Pt3Pd2In (Fddd)

The starting structure is a guess, made by putting other elements into another crystal's structure, and relaxing or resizing it with learned potentials.

Structure relaxed by r2SCAN in the program VASP. Relaxed separately: PBEsol (GPAW) and the machine-learned potential PET-OMAD-S.

Computing times, on virtual CPUs of a shared Intel Xeon server
Method | k-points | One run
r2SCAN (VASP) | 7×7×7 | not given
r2SCAN (GPAW) | 7×7×7 | 34 min on 8 CPUs
PBEsol (GPAW) | 7×7×7 | 5.2 min on 8 CPUs
TASK (VASP) | 7×7×7 | not given
PET-OMAD-S | n/a | under 1 s on 1 CPU
One run is the wall time to compute the 12-atom cell from scratch, at fixed geometry with those k-points, plus any analysis of its bands, orbitals and charges, which differs between methods.

The density of states is a broadened average over interpolated bands, and can be 20% or more from the value at the Fermi level itself. The k-mesh alone can make changes of about 3% in the density of states, so its trend here is hardly resolved.

The crystal is orthorhombic (Fddd). Its primitive cell in POSCAR format:
Pt3Pd2In
1.0
-1.5452 4.6128 0
-4.8647 -0.0049 0
1.6597 2.3089 8.4485
Pd In Pt
4 2 6
Direct
0.4192 0.0808 0.1616
0.8308 0.1692 0.3384
0.0808 0.4192 0.8384
0.1692 0.8308 0.6616
0.25 0.25 0.5
0 0 0
0.75 0.75 0.5
0.5 0.5 0
0.5864 0.9136 0.8271
0.6636 0.3364 0.6729
0.9136 0.5864 0.1729
0.3364 0.6636 0.3271

Method | Formation energy (eV/atom) | Volume per atom (Å³) | Bulk modulus (GPa) | Density of states within 0.4 eV of E_F (states/eV per atom)
r2SCAN | −0.339 | 15.80 | n/a | 0.80
PBEsol | −0.307 | 15.46 | n/a | 0.84
PET-OMAD-S | −0.296 | 15.43 | 206 | n/a

It has no band gap in r2SCAN, and the states at the Fermi level are mainly Pt d and Pd d.

At 0 K, PET-OMAD-S finds no imaginary vibration in a supercell of 48 atoms.